Relaxed structures from a DFT study of a vacancy of O at the 180° domain wall on (010) in polar orthorhombic (Pca21) HfO2

They can include metastable forms and reference structures, such as a clean host or a free molecule. Learned potentials proposed many of the starting structures, and made any amorphous part.

The defect with the wall at one place (Hf144O287, charge +2), relaxed in r2SCAN+rVV10:
431
Lattice="10.0866 5.2312 0 0 10.4624 0 -0.0006 0.0002 45.3435" pbc="T T T"
O 1.282 1.064 -0.001
O 1.282 6.295 -0.001
O 6.326 6.295 -0.001
O 3.805 6.771 -0.004
O 6.326 11.526 -0.001
O 3.805 12.003 -0.004
O 8.849 12.003 -0.004
Hf 0.09 2.523 1.22
Hf 2.615 5.319 1.222
Hf 7.658 5.319 1.222
Hf 0.09 7.754 1.22
Hf 5.133 7.754 1.221
Hf 7.658 10.55 1.222
Hf 2.615 10.55 1.222
Hf 5.133 12.985 1.221
O 1.812 1.888 2.233
O 4.333 5.96 2.235
O 9.376 5.96 2.235
O 1.813 7.119 2.233
O 6.856 7.119 2.233
O 4.333 11.191 2.235
O 9.377 11.191 2.235
O 6.856 12.35 2.233
O 4.25 3.38 2.821
O 1.728 4.467 2.821
O 6.771 4.467 2.821
O 4.25 8.611 2.821
O 9.293 8.611 2.82
O 1.728 9.698 2.821
O 6.771 9.698 2.821
O 9.293 13.843 2.82
Hf 2.527 2.767 3.883
Hf 0.005 5.08 3.884
Hf 5.048 5.08 3.885
Hf 2.527 7.999 3.883
Hf 7.57 7.999 3.883
Hf 0.005 10.311 3.884
Hf 5.048 10.311 3.885
Hf 7.57 13.23 3.883
O 1.28 1.203 4.867
O 1.28 6.434 4.867
O 6.323 6.434 4.867
O 3.802 6.646 4.867
O 8.845 6.646 4.867
O 6.324 11.665 4.867
O 3.802 11.877 4.867
O 8.845 11.877 4.867
O 1.28 3.827 5.24
O 6.323 3.827 5.24
O 3.801 4.022 5.241
O 1.28 9.058 5.24
O 6.323 9.058 5.24
O 3.801 9.253 5.241
O 8.844 9.253 5.24
O 8.844 14.485 5.24
Hf 0.018 2.455 6.226
Hf 2.539 5.396 6.226
Hf 7.583 5.396 6.226
Hf 0.018 7.686 6.226
Hf 5.061 7.686 6.226
Hf 2.539 10.627 6.226
Hf 7.583 10.627 6.226
Hf 5.061 12.917 6.226
O 1.831 1.92 7.217
O 4.352 5.932 7.217
O 9.396 5.932 7.217
O 1.831 7.151 7.217
O 6.874 7.151 7.217
O 4.352 11.163 7.217
O 9.396 11.163 7.217
O 6.874 12.382 7.217
O 4.355 3.315 7.92
O 1.833 4.538 7.92
O 6.876 4.538 7.92
O 4.355 8.546 7.92
O 9.399 8.546 7.92
O 1.833 9.769 7.92
O 6.876 9.769 7.92
O 9.398 13.777 7.92
Hf 2.54 2.782 8.901
Hf 0.018 5.071 8.902
Hf 5.061 5.071 8.902
Hf 2.54 8.013 8.901
Hf 7.583 8.014 8.901
Hf 0.018 10.303 8.902
Hf 5.062 10.303 8.902
Hf 7.583 13.245 8.901
O 1.275 1.215 9.897
O 1.275 6.446 9.897
O 6.318 6.446 9.897
O 3.797 6.64 9.897
O 8.84 6.64 9.897
O 6.318 11.677 9.897
O 3.797 11.872 9.898
O 8.84 11.872 9.897
O 1.283 3.82 10.27
O 6.326 3.82 10.269
O 3.805 4.036 10.27
O 1.283 9.051 10.269
O 6.326 9.051 10.269
O 3.805 9.267 10.27
O 8.848 9.267 10.269
O 8.848 14.498 10.269
Hf 0.002 2.469 11.245
Hf 2.524 5.387 11.244
Hf 7.567 5.387 11.243
Hf 0.002 7.701 11.245
Hf 5.046 7.701 11.245
Hf 2.524 10.619 11.243
Hf 7.568 10.619 11.243
Hf 5.046 12.932 11.245
O 1.716 1.85 12.322
O 4.238 6.007 12.32
O 9.281 6.007 12.32
O 1.717 7.081 12.321
O 6.761 7.082 12.32
O 4.237 11.238 12.321
O 9.281 11.238 12.32
O 6.76 12.313 12.32
O 4.333 3.35 12.902
O 1.811 4.506 12.901
O 6.853 4.507 12.899
O 4.333 8.581 12.901
O 9.377 8.582 12.901
O 1.811 9.738 12.9
O 6.854 9.738 12.899
O 9.377 13.813 12.901
Hf 2.612 2.714 13.906
Hf 0.093 5.148 13.904
Hf 5.136 5.147 13.904
Hf 2.612 7.946 13.906
Hf 7.656 7.945 13.905
Hf 0.094 10.38 13.904
Hf 5.137 10.379 13.904
Hf 7.655 13.177 13.905
O 1.288 3.693 15.141
O 6.331 3.694 15.139
O 3.807 4.173 15.138
O 1.288 8.925 15.14
O 6.331 8.925 15.139
O 3.808 9.405 15.137
O 8.852 9.405 15.137
O 8.852 14.637 15.136
O 1.24 1.16 15.154
O 1.24 6.392 15.153
O 6.284 6.392 15.151
O 3.761 6.707 15.159
O 8.805 6.707 15.157
O 6.284 11.623 15.151
O 3.76 11.938 15.161
O 8.805 11.938 15.158
Hf 4.977 2.719 16.332
Hf 2.456 5.153 16.333
Hf 7.501 5.154 16.331
Hf 4.977 7.95 16.332
Hf 10.02 7.95 16.334
Hf 2.457 10.384 16.333
Hf 7.501 10.384 16.331
Hf 10.019 13.182 16.332
O 3.253 3.356 17.381
O 0.727 4.522 17.375
O 5.771 4.522 17.373
O 3.25 8.586 17.376
O 8.292 8.585 17.373
O 0.727 9.753 17.376
O 5.769 9.754 17.372
O 8.29 13.815 17.372
O 0.771 1.884 17.984
O 3.287 5.994 17.983
O 8.336 5.994 17.977
O 0.767 7.115 17.982
O 5.811 7.112 17.979
O 3.287 11.224 17.986
O 8.333 11.222 17.981
O 5.811 12.343 17.979
Hf 2.513 2.481 19.005
Hf 5.03 5.395 18.997
Hf 10.078 5.403 19
Hf 2.507 7.712 18.999
Hf 7.555 7.71 18.999
Hf 5.032 10.628 18.997
Hf 10.077 10.628 19.002
Hf 7.554 12.94 18.996
O 1.246 3.836 20.016
O 6.286 3.832 20.009
O 3.765 4.041 20.023
O 1.246 9.075 20.017
O 6.288 9.07 20.008
O 3.764 9.273 20.016
O 8.813 9.27 20.013
O 8.811 14.502 20.008
O 1.22 1.232 20.404
O 1.222 6.463 20.393
O 6.263 6.456 20.387
O 3.74 6.652 20.391
O 8.789 6.654 20.384
O 6.265 11.687 20.39
O 3.742 11.882 20.4
O 8.789 11.886 20.388
Hf 5.018 2.793 21.346
Hf 2.491 5.089 21.346
Hf 7.536 5.08 21.333
Hf 5.008 8.03 21.329
Hf 7.539 10.318 21.339
Hf 10.056 13.267 21.339
Hf 10.059 8.024 21.351
Hf 2.491 10.316 21.351
O 0.656 4.564 22.34
O 8.231 8.555 22.344
O 3.198 3.336 22.38
O 5.721 4.542 22.363
O 3.197 8.566 22.369
O 0.663 9.796 22.364
O 5.725 9.77 22.366
O 8.24 13.79 22.358
O 8.231 5.928 23.044
O 0.656 1.956 23.117
O 3.161 5.936 23.082
O 0.668 7.203 23.076
O 5.674 7.154 23.056
O 3.161 11.169 23.087
O 8.226 11.175 23.065
O 5.697 12.397 23.07
Hf 2.495 2.469 24.039
Hf 4.989 5.395 24.029
Hf 10.047 5.424 24.036
Hf 2.498 7.706 24.046
Hf 7.469 7.677 23.971
Hf 5.001 10.638 24.028
Hf 10.064 10.704 23.994
Hf 7.519 12.933 24.022
O 6.274 3.842 25.037
O 1.219 3.913 24.976
O 1.233 9.116 25.043
O 6.275 9.069 25.031
O 3.76 9.247 25.033
O 8.788 9.285 24.986
O 8.793 14.509 25.047
O 3.745 4.021 25.055
O 6.241 6.439 25.406
O 1.209 6.468 25.448
O 3.731 6.636 25.433
O 8.734 6.664 25.355
O 6.249 11.69 25.42
O 3.734 11.873 25.422
O 8.776 11.904 25.424
O 1.181 1.308 25.557
Hf 9.944 8.121 26.179
Hf 5.019 2.786 26.385
Hf 2.49 5.066 26.384
Hf 7.535 5.091 26.372
Hf 5.016 8.01 26.377
Hf 2.516 10.315 26.397
Hf 7.499 10.327 26.381
Hf 10.058 13.27 26.379
O 3.224 3.322 27.404
O 5.772 4.526 27.406
O 3.21 8.562 27.399
O 8.248 8.571 27.361
O 0.717 9.829 27.424
O 5.709 9.772 27.383
O 8.296 13.84 27.447
O 0.716 4.295 27.46
O 8.445 6.039 27.996
O 0.688 7.096 28.049
O 3.214 5.917 28.083
O 5.775 7.128 28.058
O 3.178 11.222 28.088
O 8.256 11.162 28.064
O 5.71 12.376 28.092
Hf 9.969 5.198 29.141
Hf 5.039 5.405 29.079
Hf 2.499 7.656 29.074
Hf 7.548 7.68 29.074
Hf 5.006 10.61 29.083
Hf 10.062 10.609 29.07
Hf 7.516 12.879 29.078
Hf 2.668 2.518 29.164
O 1.249 3.777 30.029
O 6.263 9.051 30.034
O 8.798 9.215 30.019
O 3.721 9.257 30.043
O 1.22 1.216 30.099
O 6.273 3.821 30.057
O 3.786 4.022 30.071
O 1.198 8.973 30.067
O 8.749 14.411 30.09
O 1.231 6.396 30.426
O 6.294 6.445 30.426
O 3.761 6.628 30.436
O 8.805 6.572 30.438
O 6.278 11.658 30.439
O 8.799 11.82 30.427
O 3.772 11.858 30.487
Hf 5.01 8.014 31.43
Hf 10.049 7.999 31.404
Hf 2.459 10.279 31.423
Hf 7.54 10.274 31.429
Hf 5.056 2.775 31.468
Hf 2.495 5.06 31.452
Hf 7.517 5.052 31.467
Hf 10.041 13.176 31.461
O 0.628 9.778 32.339
O 3.207 3.297 32.391
O 0.665 4.52 32.38
O 5.711 4.539 32.41
O 3.171 8.548 32.382
O 8.25 8.512 32.379
O 5.727 9.758 32.398
O 8.22 13.743 32.412
O 0.746 1.858 33.007
O 3.211 5.926 33.108
O 8.246 5.918 33.12
O 0.701 7.13 33.114
O 5.724 7.141 33.1
O 3.212 11.132 33.091
O 8.264 11.144 33.097
O 5.738 12.363 33.126
Hf 2.521 2.426 34.102
Hf 5.033 5.392 34.137
Hf 10.071 5.38 34.108
Hf 2.521 7.67 34.125
Hf 7.547 7.673 34.117
Hf 5.032 10.609 34.12
Hf 10.079 10.605 34.12
Hf 7.558 12.888 34.138
O 1.236 3.811 35.038
O 1.236 9.058 35.037
O 6.285 3.824 35.061
O 3.76 3.998 35.055
O 6.278 9.055 35.061
O 3.759 9.227 35.058
O 8.8 9.225 35.051
O 8.808 14.457 35.057
O 1.252 1.212 35.428
O 8.827 6.612 35.447
O 1.263 6.442 35.456
O 6.305 6.448 35.462
O 3.783 6.61 35.464
O 6.3 11.668 35.469
O 3.777 11.84 35.451
O 8.829 11.83 35.462
Hf 10.076 8 36.447
Hf 2.506 10.286 36.448
Hf 10.08 13.233 36.449
Hf 5.031 2.77 36.453
Hf 2.51 5.046 36.452
Hf 7.557 5.048 36.452
Hf 5.032 8.006 36.46
Hf 7.555 10.277 36.456
O 3.204 3.29 37.408
O 0.68 4.53 37.401
O 5.728 4.531 37.41
O 3.199 8.526 37.406
O 8.251 8.518 37.408
O 0.682 9.763 37.4
O 5.729 9.759 37.416
O 8.251 13.751 37.407
O 0.701 1.902 38.114
O 3.214 5.914 38.121
O 8.26 5.915 38.121
O 0.693 7.139 38.123
O 5.735 7.139 38.128
O 3.218 11.146 38.119
O 8.256 11.143 38.127
O 5.735 12.372 38.127
Hf 2.515 2.439 39.13
Hf 5.036 5.381 39.132
Hf 10.079 5.382 39.128
Hf 2.514 7.671 39.13
Hf 7.557 7.672 39.132
Hf 5.036 10.615 39.133
Hf 10.079 10.613 39.129
Hf 7.558 12.903 39.131
O 1.244 3.815 40.087
O 6.289 3.816 40.092
O 3.766 4.008 40.091
O 1.244 9.047 40.087
O 6.289 9.047 40.093
O 3.766 9.239 40.09
O 8.81 9.239 40.09
O 8.81 14.47 40.089
O 1.261 1.194 40.465
O 1.261 6.425 40.467
O 6.305 6.425 40.47
O 3.783 6.629 40.468
O 8.827 6.629 40.466
O 6.305 11.658 40.471
O 3.782 11.86 40.469
O 8.827 11.86 40.468
Hf 0.007 2.757 41.471
Hf 5.05 2.757 41.472
Hf 2.528 5.069 41.472
Hf 7.572 5.068 41.473
Hf 0.006 7.988 41.471
Hf 5.049 7.988 41.472
Hf 2.527 10.3 41.473
Hf 7.572 10.299 41.473
O 3.31 3.356 42.503
O 0.787 4.47 42.501
O 5.832 4.469 42.504
O 3.309 8.587 42.502
O 8.354 8.586 42.502
O 0.787 9.701 42.501
O 5.831 9.7 42.504
O 8.354 13.817 42.502
O 0.735 1.88 43.103
O 3.254 5.944 43.106
O 8.298 5.945 43.106
O 0.734 7.112 43.104
O 5.776 7.112 43.105
O 3.254 11.175 43.106
O 8.297 11.175 43.107
O 5.776 12.344 43.106
Hf 2.459 2.517 44.138
Hf 4.983 5.313 44.139
Hf 10.026 5.313 44.138
Hf 2.458 7.748 44.138
Hf 7.502 7.749 44.138
Hf 4.983 10.544 44.139
Hf 10.026 10.544 44.138
Hf 7.502 12.98 44.138
O 1.256 3.762 45.327
O 6.3 3.762 45.328
O 3.779 4.074 45.335
O 8.848 6.772 45.339
O 1.256 8.993 45.327
O 6.3 8.994 45.328
O 3.779 9.305 45.335
O 8.823 9.305 45.335
O 8.822 14.536 45.335

The defect with the wall at one place (Hf144O287, charge +2), relaxed in r2SCAN+rVV10:
431
Lattice="10.0866 5.2312 0 0 10.4624 0 -0.0006 0.0002 45.3435" pbc="T T T"
O 1.168 1.058 0.005
O 1.222 3.753 0.033
O 6.263 3.755 0.022
O 3.74 4.073 0.016
O 1.167 6.288 0.001
O 6.21 6.29 -0.001
O 3.686 6.77 0.004
O 8.731 6.768 0.004
O 1.221 8.986 0.029
O 6.263 8.986 0.023
O 3.741 9.305 0.019
O 8.784 9.302 0.015
O 6.209 11.52 0
O 3.686 12.001 0.007
O 8.73 12 0.004
O 8.784 14.534 0.017
Hf 2.518 5.308 1.195
Hf 7.561 5.309 1.191
Hf 5.042 7.745 1.195
Hf 10.085 7.743 1.196
Hf 2.519 10.538 1.196
Hf 7.56 10.538 1.192
Hf 5.043 12.977 1.194
Hf 10.085 12.975 1.195
O 4.248 5.94 2.235
O 9.285 5.942 2.244
O 1.723 7.106 2.241
O 6.768 7.108 2.236
O 4.243 11.175 2.242
O 9.289 11.172 2.24
O 6.768 12.336 2.236
O 1.713 1.868 2.254
O 4.201 3.345 2.843
O 6.722 4.465 2.834
O 4.202 8.578 2.844
O 9.248 8.58 2.842
O 6.724 9.7 2.841
O 9.254 13.815 2.845
O 1.688 4.469 2.853
O 1.687 9.702 2.853
Hf 2.462 2.749 3.867
Hf 4.983 5.062 3.856
Hf 2.459 7.982 3.864
Hf 7.507 7.981 3.859
Hf 4.982 10.296 3.86
Hf 10.028 10.295 3.859
Hf 7.507 13.217 3.853
Hf 10.033 15.535 3.864
O 1.211 1.19 4.909
O 1.2 6.419 4.88
O 6.25 6.414 4.867
O 3.72 6.618 4.873
O 8.773 6.629 4.885
O 6.245 11.657 4.874
O 3.722 11.862 4.89
O 8.767 11.861 4.872
O 6.276 3.808 5.246
O 6.27 9.04 5.245
O 3.747 9.238 5.25
O 8.797 14.471 5.248
O 1.233 3.796 5.272
O 3.755 4.006 5.257
O 1.233 9.042 5.271
O 8.795 9.241 5.251
Hf 2.474 5.366 6.206
Hf 7.521 5.37 6.205
Hf 4.996 7.662 6.188
Hf 10.033 7.662 6.224
Hf 2.483 10.603 6.218
Hf 7.521 10.616 6.189
Hf 5.007 12.909 6.209
Hf 10.032 12.906 6.201
O 4.279 5.917 7.235
O 9.331 5.903 7.24
O 1.755 7.123 7.217
O 6.806 7.126 7.204
O 4.298 11.153 7.212
O 9.333 11.16 7.223
O 6.82 12.367 7.231
O 1.71 1.85 7.327
O 4.291 3.285 7.941
O 1.79 4.512 7.94
O 6.814 4.519 7.921
O 4.321 8.517 7.907
O 9.335 8.533 7.929
O 6.831 9.763 7.909
O 9.37 13.784 7.938
O 1.827 9.77 7.98
Hf 2.501 2.764 8.921
Hf 5.01 5.044 8.895
Hf 2.51 7.941 8.863
Hf 7.495 8.002 8.856
Hf 0.005 10.281 8.899
Hf 5.034 10.285 8.857
Hf 10.055 10.292 8.871
Hf 7.54 13.243 8.894
O 8.78 6.629 9.84
O 1.235 6.392 9.902
O 6.274 6.424 9.888
O 3.754 6.59 9.901
O 6.258 11.673 9.902
O 3.747 11.804 9.89
O 8.791 11.861 9.892
O 1.245 1.213 10.229
O 3.804 9.179 10.234
O 1.217 3.774 10.296
O 6.29 3.817 10.291
O 3.756 3.984 10.306
O 1.269 8.971 10.257
O 6.28 9.05 10.268
O 8.768 9.253 10.254
O 8.832 14.489 10.281
Hf 7.548 5.377 11.242
Hf 5.038 7.647 11.248
Hf 9.886 7.748 11.162
Hf 2.585 10.428 11.184
Hf 7.515 10.635 11.246
Hf 2.492 5.377 11.255
Hf 5.006 12.911 11.252
Hf 10.055 12.887 11.251
O 9.376 5.99 12.239
O 6.845 7.144 12.235
O 9.341 11.148 12.244
O 4.299 5.93 12.263
O 1.779 7.095 12.277
O 4.109 11.269 12.331
O 6.78 12.358 12.269
O 1.754 4.294 12.867
O 6.847 4.539 12.944
O 4.26 8.609 12.879
O 9.332 8.553 12.923
O 1.751 9.827 12.903
O 6.784 9.757 12.921
O 9.346 13.792 12.927
O 4.309 3.34 12.966
Hf 5.058 5.095 13.945
Hf 2.498 8.038 13.946
Hf 7.538 8.017 13.941
Hf 10.067 10.297 13.941
Hf 7.541 13.241 13.949
Hf 10.04 15.545 13.929
Hf 5.021 10.321 13.953
Hf 2.614 2.89 14.147
O 1.29 1.309 14.768
O 1.262 6.469 14.878
O 6.308 6.459 14.906
O 8.823 6.64 14.904
O 3.781 6.671 14.902
O 6.316 11.671 14.92
O 8.827 11.865 14.892
O 3.824 11.893 14.971
O 6.284 3.839 15.297
O 3.772 4.051 15.342
O 1.239 9.117 15.285
O 6.284 9.076 15.291
O 8.814 9.25 15.273
O 3.766 9.275 15.281
O 8.799 14.476 15.296
O 1.254 3.915 15.352
Hf 7.559 5.408 16.296
Hf 2.497 5.474 16.331
Hf 5.042 7.699 16.302
Hf 10.066 7.697 16.285
Hf 7.572 10.628 16.295
Hf 2.513 10.656 16.289
Hf 10.062 12.934 16.279
Hf 5.092 12.906 16.353
O 1.826 1.961 17.204
O 9.408 5.932 17.234
O 1.814 7.208 17.245
O 6.872 7.171 17.25
O 9.407 11.162 17.239
O 4.343 5.939 17.256
O 4.338 11.153 17.276
O 6.895 12.391 17.264
O 4.335 3.319 17.987
O 6.842 4.542 17.965
O 1.824 4.567 17.991
O 4.327 8.554 17.973
O 9.368 8.563 17.951
O 1.817 9.799 17.968
O 6.846 9.777 17.968
O 9.37 13.793 17.963
Hf 2.499 2.799 18.976
Hf 5.019 5.081 18.988
Hf 2.502 8.04 18.988
Hf 7.54 8.029 18.981
Hf 5.022 10.304 18.994
Hf 10.066 10.314 18.98
Hf 7.55 13.266 18.997
Hf 10.067 15.541 18.975
O 1.25 1.245 19.904
O 1.249 6.475 19.915
O 6.293 6.469 19.918
O 3.769 6.64 19.92
O 8.815 6.637 19.909
O 6.294 11.701 19.92
O 3.768 11.871 19.924
O 8.817 11.869 19.917
O 1.229 3.856 20.32
O 6.274 3.86 20.328
O 3.748 4.018 20.324
O 1.23 9.095 20.32
O 6.276 9.084 20.327
O 3.751 9.25 20.329
O 8.796 9.251 20.314
O 8.798 14.483 20.321
Hf 2.496 5.414 21.311
Hf 7.542 5.416 21.316
Hf 5.02 7.689 21.317
Hf 10.062 7.693 21.309
Hf 7.544 10.644 21.316
Hf 2.496 10.652 21.313
Hf 5.019 12.923 21.315
Hf 10.067 12.924 21.315
O 1.8 1.942 22.27
O 4.325 5.931 22.272
O 9.371 5.933 22.268
O 1.805 7.174 22.271
O 6.848 7.17 22.273
O 4.324 11.165 22.274
O 9.371 11.165 22.27
O 6.849 12.402 22.272
O 4.316 3.322 22.99
O 1.795 4.55 22.988
O 6.839 4.55 22.99
O 4.318 8.553 22.992
O 9.356 8.556 22.984
O 1.795 9.782 22.988
O 6.838 9.782 22.989
O 9.359 13.786 22.988
Hf 2.493 2.792 23.992
Hf 5.015 5.08 23.993
Hf 2.494 8.024 23.993
Hf 7.537 8.024 23.993
Hf 5.014 10.312 23.994
Hf 10.059 10.311 23.992
Hf 7.537 13.255 23.993
Hf 10.058 15.543 23.991
O 1.239 1.225 24.954
O 1.239 6.456 24.954
O 6.282 6.456 24.956
O 3.76 6.647 24.955
O 8.804 6.647 24.953
O 6.282 11.687 24.956
O 3.76 11.878 24.956
O 8.804 11.878 24.954
O 1.224 3.833 25.332
O 6.268 3.833 25.334
O 3.746 4.037 25.334
O 1.224 9.065 25.333
O 6.268 9.065 25.334
O 3.746 9.269 25.334
O 8.79 9.268 25.332
O 8.79 14.5 25.333
Hf 2.477 5.395 26.334
Hf 7.521 5.394 26.334
Hf 4.999 7.706 26.334
Hf 10.042 7.706 26.333
Hf 2.477 10.626 26.334
Hf 7.521 10.626 26.334
Hf 4.999 12.937 26.334
Hf 10.042 12.938 26.333
O 1.693 1.875 27.367
O 4.215 5.994 27.368
O 9.259 5.994 27.367
O 1.694 7.106 27.367
O 6.737 7.106 27.368
O 4.215 11.225 27.368
O 9.26 11.225 27.367
O 6.737 12.337 27.368
O 4.272 3.35 27.97
O 1.751 4.519 27.97
O 6.795 4.519 27.971
O 4.272 8.581 27.97
O 9.315 8.582 27.969
O 1.751 9.75 27.971
O 6.795 9.75 27.971
O 9.315 13.813 27.969
Hf 2.546 2.715 28.999
Hf 0.022 5.149 29
Hf 5.065 5.149 29
Hf 2.546 7.946 28.999
Hf 7.589 7.946 28.999
Hf 0.022 10.38 29
Hf 5.065 10.38 29
Hf 7.589 13.178 28.999
O 1.22 1.159 30.201
O 1.201 3.691 30.204
O 6.244 3.691 30.204
O 3.724 4.168 30.207
O 1.22 6.39 30.201
O 6.263 6.39 30.201
O 3.742 6.701 30.195
O 8.786 6.701 30.194
O 1.201 8.923 30.204
O 6.244 8.923 30.204
O 3.724 9.399 30.207
O 8.767 9.399 30.207
O 6.263 11.621 30.201
O 3.742 11.932 30.195
O 8.786 11.932 30.194
O 8.767 14.631 30.207
Hf 4.913 2.71 31.425
Hf 2.389 5.145 31.427
Hf 7.432 5.145 31.427
Hf 4.913 7.941 31.425
Hf 9.957 7.941 31.425
Hf 2.389 10.376 31.427
Hf 7.432 10.376 31.427
Hf 9.956 13.172 31.425
O 3.19 3.345 32.442
O 0.669 4.505 32.443
O 5.713 4.505 32.443
O 3.19 8.576 32.442
O 8.234 8.576 32.441
O 0.669 9.736 32.443
O 5.713 9.736 32.443
O 8.233 13.807 32.441
O 0.748 1.853 33.029
O 3.27 5.996 33.03
O 8.313 5.996 33.03
O 0.748 7.085 33.029
O 5.791 7.085 33.03
O 3.27 11.227 33.03
O 8.313 11.227 33.03
O 5.791 12.316 33.03
Hf 2.47 2.466 34.088
Hf 4.992 5.384 34.09
Hf 10.035 5.384 34.09
Hf 2.47 7.697 34.088
Hf 7.514 7.697 34.088
Hf 4.992 10.615 34.09
Hf 10.035 10.615 34.09
Hf 7.514 12.928 34.088
O 1.195 3.818 35.076
O 6.238 3.818 35.076
O 3.717 4.03 35.076
O 1.195 9.049 35.076
O 6.238 9.049 35.076
O 3.717 9.261 35.076
O 8.76 9.261 35.076
O 8.76 14.493 35.076
O 1.193 1.21 35.449
O 1.193 6.442 35.449
O 6.236 6.442 35.449
O 3.714 6.637 35.449
O 8.758 6.637 35.449
O 6.236 11.673 35.449
O 3.714 11.868 35.449
O 8.758 11.868 35.449
Hf 4.977 2.778 36.432
Hf 2.455 5.068 36.431
Hf 7.498 5.068 36.431
Hf 4.977 8.009 36.432
Hf 10.02 8.009 36.432
Hf 2.455 10.3 36.431
Hf 7.498 10.3 36.431
Hf 10.02 13.24 36.432
O 3.163 3.313 37.426
O 0.642 4.532 37.427
O 5.685 4.532 37.426
O 3.163 8.545 37.426
O 8.206 8.545 37.426
O 0.642 9.763 37.427
O 5.685 9.763 37.426
O 8.206 13.776 37.426
O 0.635 1.918 38.129
O 3.157 5.926 38.128
O 8.201 5.926 38.128
O 0.635 7.149 38.129
O 5.679 7.149 38.128
O 3.157 11.157 38.129
O 8.2 11.157 38.128
O 5.678 12.381 38.128
Hf 2.449 2.451 39.107
Hf 4.971 5.393 39.107
Hf 10.014 5.393 39.107
Hf 2.449 7.682 39.107
Hf 7.493 7.682 39.106
Hf 4.97 10.624 39.107
Hf 10.014 10.624 39.107
Hf 7.492 12.913 39.106
O 1.192 3.824 40.107
O 6.236 3.824 40.105
O 3.714 4.019 40.106
O 1.192 9.055 40.107
O 6.236 9.055 40.105
O 3.714 9.25 40.106
O 8.758 9.249 40.106
O 8.758 14.481 40.106
O 1.181 1.198 40.479
O 1.181 6.429 40.479
O 6.225 6.429 40.477
O 3.703 6.645 40.478
O 8.746 6.645 40.478
O 6.225 11.66 40.478
O 3.703 11.876 40.478
O 8.746 11.876 40.478
Hf 4.983 2.764 41.45
Hf 2.462 5.076 41.448
Hf 7.505 5.076 41.448
Hf 4.983 7.995 41.45
Hf 2.462 10.308 41.449
Hf 7.504 10.307 41.447
Hf 10.026 7.995 41.451
Hf 10.026 13.227 41.45
O 3.268 3.384 42.53
O 0.747 4.456 42.531
O 5.789 4.457 42.528
O 3.268 8.616 42.531
O 8.31 8.615 42.529
O 0.747 9.688 42.53
O 5.789 9.689 42.528
O 8.31 13.846 42.528
O 0.646 1.884 43.112
O 3.168 5.96 43.107
O 8.213 5.958 43.107
O 0.645 7.115 43.111
O 5.69 7.114 43.108
O 3.168 11.191 43.109
O 8.212 11.189 43.107
O 5.689 12.345 43.109
Hf 2.367 2.52 44.112
Hf 4.884 5.316 44.108
Hf 9.929 5.316 44.109
Hf 7.41 7.75 44.11
Hf 2.366 7.75 44.111
Hf 4.884 10.547 44.108
Hf 9.927 10.548 44.108
Hf 7.409 12.981 44.109
